Relaxed surfaces of SrCu4Al (Cmmm)

Miller indices refer to the conventional cell with roughly a = 5.3 Å, b = 9.2 Å, c = 4.1 Å. A slab's termination, or an adsorbate's site, needn't be the most stable one. Unless it was free, the lattice is the bulk crystal's, which may come from another functional.

A (110) slab (3 Al, 12 Cu and 3 Sr atoms), relaxed in r2SCAN with the first 6 atoms held:
18
Lattice="4.0546 0 0 0 5.2354 0 0 0 27.7496" pbc="T T F"
Cu 0 0.225 12.336
Cu 2.027 1.588 13.095
Al 2.027 4.205 13.095
Cu 0 2.951 13.854
Sr 0 0.372 15.413
Cu 2.027 2.99 15.413
Cu 0 2.765 7.973
Al 2.027 1.395 8.409
Cu 2.027 4.024 8.544
Cu 0 0.128 8.985
Cu 2.027 0.167 10.742
Sr 0 2.792 10.791
Cu 0 3.036 17.022
Al 2.027 1.808 17.721
Cu 2.027 4.336 17.734
Cu 0 0.453 18.418
Cu 2.027 0.463 19.785
Sr 0 3.08 20.226

A (010) slab (3 Al, 12 Cu and 3 Sr atoms), relaxed in r2SCAN with the first 6 atoms held:
18
Lattice="4.0546 0 0 0 5.4182 0 0 0 27.3739" pbc="T T F"
Al 2.027 0 12.18
Sr 0 2.709 12.18
Cu 0 0 13.646
Cu 2.027 1.355 14.42
Cu 2.027 4.064 14.42
Cu 0 2.709 15.194
Sr 0 0 7.538
Al 2.027 2.709 7.894
Cu 0 2.709 9.253
Cu 2.027 1.287 9.928
Cu 2.027 4.132 9.928
Cu 0 0 10.668
Sr 0 0 16.629
Al 2.027 2.709 16.679
Cu 0 2.709 18.313
Cu 2.027 1.305 18.802
Cu 2.027 4.113 18.802
Cu 0 0 19.407

A (100) slab (5 Al, 20 Cu and 5 Sr atoms), relaxed in r2SCAN:
30
Lattice="4.0546 0 0 0 8.96 0 0 0 28.9454" pbc="T T F"
Cu 2.027 6.812 8.042
Sr 0 4.442 8.842
Al 2.027 0.106 9.085
Cu 0 7.634 9.116
Cu 0 1.391 9.382
Cu 2.027 2.268 10.439
Cu 2.027 6.699 10.432
Cu 0 3.022 11.669
Al 2.027 4.468 11.709
Cu 0 5.882 11.713
Sr 0 8.911 11.843
Cu 2.027 2.232 13.109
Cu 2.027 6.679 13.108
Cu 0 1.452 14.473
Sr 0 4.436 14.473
Cu 0 7.438 14.473
Al 2.027 8.934 14.473
Cu 2.027 2.232 15.836
Cu 2.027 6.679 15.837
Sr 0 8.911 17.103
Al 2.027 4.468 17.236
Cu 0 5.882 17.232
Cu 0 3.022 17.277
Cu 2.027 2.268 18.506
Cu 2.027 6.699 18.513
Cu 0 1.391 19.563
Cu 0 7.634 19.829
Al 2.027 0.106 19.86
Sr 0 4.442 20.103
Cu 2.027 6.812 20.904

A (201) slab (10 Al, 40 Cu and 10 Sr atoms), relaxed in r2SCAN:
60
Lattice="6.6219 0 0 1.1202 13.1963 0 0 0 26.6628" pbc="T T F"
Al 0.063 0.024 7.973
Sr 5.3 11.042 8.357
Sr 5.004 4.534 8.507
Cu 2.258 0.115 9.041
Cu 4.693 1.095 8.995
Cu 0.38 2.214 9.013
Cu 1.648 4.448 9.02
Cu 2.818 6.643 9.028
Cu 5.073 7.82 9.039
Cu 2.006 11.132 9.017
Cu 7.333 8.874 9.058
Al 2.666 2.359 9.908
Al 3.052 8.979 9.905
Cu 4.867 2.535 11.012
Cu 2.959 4.601 11.033
Cu 5.37 9.181 10.999
Cu 3.511 11.199 10.986
Cu 3.621 0.226 11.115
Cu 0.558 3.552 11.089
Sr 0.751 6.796 11.065
Cu 4.101 6.846 11.13
Sr 0.252 0.213 11.197
Cu 1.078 10.152 11.151
Al 5.12 4.686 12.157
Al 5.645 11.287 12.214
Sr 2.749 2.525 13.331
Cu 6.06 2.525 13.331
Cu 0.729 4.743 13.302
Cu 3.024 5.839 13.317
Cu 5.359 6.907 13.302
Sr 3.309 9.123 13.331
Cu 6.62 9.123 13.331
Cu 3.593 12.408 13.346
Cu 4.769 0.307 13.36
Cu 1.259 11.34 13.361
Al 0.973 6.96 14.449
Al 0.378 0.365 14.506
Cu 1.876 4.825 15.548
Sr 5.245 4.837 15.466
Cu 5.54 8.095 15.512
Cu 2.517 11.401 15.533
Cu 2.538 0.449 15.63
Cu 4.939 1.498 15.574
Sr 5.867 11.451 15.597
Cu 0.631 2.516 15.65
Cu 3.107 7.047 15.677
Cu 1.248 9.066 15.663
Al 2.832 2.691 16.755
Al 3.566 9.268 16.757
Cu 3.85 0.602 17.643
Cu 5.118 2.837 17.65
Cu 3.24 4.936 17.621
Cu 4.611 7.115 17.646
Cu 5.906 9.373 17.605
Cu 1.545 10.427 17.624
Cu 3.8 11.604 17.635
Cu 0.805 3.956 17.667
Sr 0.493 0.516 18.156
Sr 1.318 7.205 18.306
Al 5.435 5.027 18.689

A (110) slab (12 Al, 48 Cu and 12 Sr atoms), relaxed in r2SCAN:
72
Lattice="5.2354 0 0 0 16.2186 0 0 0 29.3091" pbc="T T F"
Sr 2.889 12.057 7.529
Sr 2.802 0.074 7.628
Cu 0.309 10.125 8.04
Cu 0.251 14.237 7.951
Cu 0.277 12.164 9.313
Cu 0.238 0.02 9.368
Cu 0.36 4.055 9.526
Cu 0.339 8.108 9.454
Cu 1.61 2.004 10.04
Al 4.221 2.058 9.985
Al 4.216 6.078 9.97
Al 4.177 10.108 10.048
Cu 1.634 14.202 9.98
Al 4.15 14.182 10.01
Cu 1.587 6.088 10.1
Cu 1.634 10.137 10.077
Cu 2.918 4.061 10.508
Cu 2.925 8.078 10.6
Cu 2.959 0.017 10.715
Cu 2.946 12.157 10.701
Sr 0.384 0.015 12.33
Cu 2.987 2.061 12.31
Cu 2.967 6.069 12.308
Cu 2.973 10.11 12.332
Sr 0.381 12.175 12.322
Cu 2.991 14.191 12.327
Sr 0.366 4.062 12.363
Sr 0.361 8.091 12.364
Cu 3.043 0.008 13.88
Cu 3.038 4.061 13.945
Cu 3.027 8.104 13.932
Cu 3.039 12.156 13.884
Al 1.786 2.028 14.648
Cu 4.386 10.136 14.646
Al 1.776 14.192 14.636
Cu 4.395 14.193 14.647
Cu 4.397 2.027 14.663
Al 1.771 6.083 14.673
Cu 4.387 6.084 14.662
Al 1.761 10.138 14.661
Cu 0.508 4.047 15.425
Cu 0.505 8.117 15.429
Cu 0.509 12.171 15.364
Cu 0.521 16.214 15.377
Sr 3.181 12.171 16.946
Sr 3.186 16.2 16.946
Cu 0.574 2 16.978
Sr 3.167 4.066 16.987
Cu 0.556 6.082 16.982
Sr 3.164 8.124 16.98
Cu 0.561 10.17 16.999
Cu 0.58 14.178 17.001
Cu 0.602 4.048 18.608
Cu 0.588 8.126 18.594
Cu 0.622 16.188 18.709
Cu 0.629 12.17 18.801
Cu 1.914 2.027 19.232
Cu 1.96 14.198 19.209
Al 4.606 1.999 19.261
Cu 1.913 6.093 19.33
Al 4.632 6.073 19.299
Cu 1.937 10.113 19.269
Al 4.562 10.167 19.324
Al 4.567 14.187 19.339
Cu 3.187 12.164 19.783
Cu 3.209 -0.001 19.855
Cu 3.31 8.129 19.942
Cu 3.271 4.054 19.996
Cu 3.239 2.015 21.269
Cu 3.296 6.128 21.359
Sr 0.746 8.183 21.681
Sr 0.658 3.948 21.78
